Relaxed surfaces of Mo3B (Cmcm)

Miller indices refer to the conventional cell with roughly a = 3.1 Å, b = 9.2 Å, c = 7.3 Å. A slab's termination, or an adsorbate's site, needn't be the most stable one. Unless it was free, the lattice is the bulk crystal's, which may come from another functional.

A (021) slab (4 B and 12 Mo atoms), relaxed in r2SCAN:
16
Lattice="3.1434 0 0 1.5717 8.6236 0 0 0 21.2979" pbc="T T F"
Mo 3.143 0.109 7.463
Mo 3.143 6.359 7.785
Mo 1.572 2.032 8.046
B 1.572 4.917 8.196
Mo 3.143 3.859 9.316
B 3.143 1.387 9.569
Mo 3.143 8.269 9.591
Mo 1.572 6.093 10.243
Mo 1.572 2.278 11.055
Mo 3.143 0.102 11.707
B 3.143 6.984 11.729
Mo 3.143 4.512 11.982
B 1.572 3.454 13.102
Mo 1.572 6.339 13.252
Mo 3.143 2.012 13.513
Mo 3.143 8.262 13.835

A (021) slab with H added as an adsorbate (8 B, 1 H and 24 Mo atoms), relaxed in r2SCAN with the first 16 atoms held:
33
Lattice="6.2868 0 0 1.5717 8.6236 0 0 0 21.2979" pbc="T T F"
Mo 3.143 0.109 6.213
Mo 6.287 0.109 6.213
Mo 3.143 6.359 6.535
Mo 6.287 6.359 6.535
Mo 1.572 2.032 6.796
Mo 4.715 2.032 6.796
B 1.572 4.917 6.946
B 4.715 4.917 6.946
Mo 3.143 3.859 8.066
Mo 6.287 3.859 8.066
B 3.143 1.387 8.319
B 6.287 1.387 8.319
Mo 3.143 8.269 8.341
Mo 6.287 8.269 8.341
Mo 1.572 6.093 8.993
Mo 4.715 6.093 8.993
Mo 1.572 2.275 9.804
Mo 4.716 2.274 9.812
Mo 3.141 0.102 10.457
Mo 6.29 0.105 10.456
B 3.144 6.977 10.484
B 6.286 6.986 10.477
Mo 3.155 4.51 10.729
Mo 6.273 4.501 10.724
B 4.714 3.431 11.847
B 1.571 3.483 11.834
Mo 1.567 6.317 11.992
Mo 4.72 6.324 12.002
Mo 3.114 2.034 12.297
Mo 6.317 2.032 12.3
Mo 3.142 8.279 12.556
Mo 6.285 8.253 12.564
H 1.57 1.403 13.463

A (021) slab with H added as an adsorbate (8 B, 1 H and 24 Mo atoms), relaxed in r2SCAN with the first 16 atoms held:
33
Lattice="6.2868 0 0 1.5717 8.6236 0 0 0 21.2979" pbc="T T F"
Mo 3.143 0.109 6.213
Mo 6.287 0.109 6.213
Mo 3.143 6.359 6.535
Mo 6.287 6.359 6.535
Mo 1.572 2.032 6.796
Mo 4.715 2.032 6.796
B 1.572 4.917 6.946
B 4.715 4.917 6.946
Mo 3.143 3.859 8.066
Mo 6.287 3.859 8.066
B 3.143 1.387 8.319
B 6.287 1.387 8.319
Mo 3.143 8.269 8.341
Mo 6.287 8.269 8.341
Mo 1.572 6.093 8.993
Mo 4.715 6.093 8.993
Mo 1.577 2.272 9.815
Mo 4.711 2.272 9.816
Mo 3.144 0.092 10.446
Mo 6.288 0.09 10.463
B 3.138 6.973 10.487
B 6.292 6.976 10.488
Mo 3.144 4.507 10.72
Mo 6.283 4.505 10.73
B 1.578 3.453 11.849
B 4.706 3.453 11.853
Mo 1.572 6.309 12.004
Mo 4.715 6.319 11.993
Mo 3.144 2.023 12.302
Mo 6.285 2.03 12.262
Mo 3.151 8.286 12.565
Mo 6.278 8.287 12.568
H 3.143 0.565 13.586

A (021) slab (8 B and 24 Mo atoms), relaxed in HSE06+D4 with the first 16 atoms held:
32
Lattice="6.2868 0 0 1.5717 8.6236 0 0 0 21.2979" pbc="T T F"
Mo 3.143 0.109 6.213
Mo 6.287 0.109 6.213
Mo 3.143 6.359 6.535
Mo 6.287 6.359 6.535
Mo 1.572 2.032 6.796
Mo 4.715 2.032 6.796
B 1.572 4.917 6.946
B 4.715 4.917 6.946
Mo 3.143 3.859 8.066
Mo 6.287 3.859 8.066
B 3.143 1.387 8.319
B 6.287 1.387 8.319
Mo 3.143 8.269 8.341
Mo 6.287 8.269 8.341
Mo 1.572 6.093 8.993
Mo 4.715 6.093 8.993
Mo 1.573 2.263 9.754
Mo 4.716 2.263 9.754
Mo 3.143 0.113 10.423
Mo 6.286 0.113 10.423
B 3.144 6.989 10.436
B 6.287 6.989 10.436
Mo 3.142 4.501 10.66
Mo 6.285 4.501 10.66
B 1.57 3.433 11.754
B 4.713 3.433 11.754
Mo 1.572 6.328 11.936
Mo 4.716 6.328 11.936
Mo 3.141 2.014 12.17
Mo 6.285 2.014 12.17
Mo 3.145 8.206 12.515
Mo 6.288 8.206 12.515

A (021) slab with H added as an adsorbate (8 B, 1 H and 24 Mo atoms), relaxed in HSE06+D4 with the first 16 atoms held:
33
Lattice="6.2868 0 0 1.5717 8.6236 0 0 0 21.2979" pbc="T T F"
Mo 3.143 0.109 6.213
Mo 6.287 0.109 6.213
Mo 3.143 6.359 6.535
Mo 6.287 6.359 6.535
Mo 1.572 2.032 6.796
Mo 4.715 2.032 6.796
B 1.572 4.917 6.946
B 4.715 4.917 6.946
Mo 3.143 3.859 8.066
Mo 6.287 3.859 8.066
B 3.143 1.387 8.319
B 6.287 1.387 8.319
Mo 3.143 8.269 8.341
Mo 6.287 8.269 8.341
Mo 1.572 6.093 8.993
Mo 4.715 6.093 8.993
Mo 1.572 2.262 9.752
Mo 4.716 2.255 9.763
Mo 3.139 0.11 10.42
Mo 6.291 0.113 10.419
B 3.144 6.977 10.436
B 6.287 6.989 10.43
Mo 3.157 4.503 10.664
Mo 6.269 4.494 10.661
B 4.712 3.407 11.749
B 1.569 3.471 11.743
Mo 1.569 6.32 11.927
Mo 4.719 6.328 11.939
Mo 3.104 2.035 12.206
Mo 6.321 2.034 12.21
Mo 3.142 8.245 12.483
Mo 6.285 8.215 12.492
H 1.568 1.386 13.344

A (021) slab with H added as an adsorbate (8 B, 1 H and 24 Mo atoms), relaxed in HSE06+D4 with the first 16 atoms held:
33
Lattice="6.2868 0 0 1.5717 8.6236 0 0 0 21.2979" pbc="T T F"
Mo 3.143 0.109 6.213
Mo 6.287 0.109 6.213
Mo 3.143 6.359 6.535
Mo 6.287 6.359 6.535
Mo 1.572 2.032 6.796
Mo 4.715 2.032 6.796
B 1.572 4.917 6.946
B 4.715 4.917 6.946
Mo 3.143 3.859 8.066
Mo 6.287 3.859 8.066
B 3.143 1.387 8.319
B 6.287 1.387 8.319
Mo 3.143 8.269 8.341
Mo 6.287 8.269 8.341
Mo 1.572 6.093 8.993
Mo 4.715 6.093 8.993
Mo 1.579 2.25 9.773
Mo 4.712 2.251 9.774
Mo 3.143 0.089 10.402
Mo 6.287 0.096 10.426
B 3.135 6.973 10.44
B 6.295 6.974 10.441
Mo 3.144 4.506 10.648
Mo 6.282 4.5 10.658
B 1.579 3.441 11.751
B 4.703 3.446 11.757
Mo 1.572 6.311 11.937
Mo 4.715 6.322 11.925
Mo 3.143 2.04 12.218
Mo 6.281 2.037 12.171
Mo 3.155 8.271 12.474
Mo 6.271 8.267 12.478
H 3.142 0.567 13.465
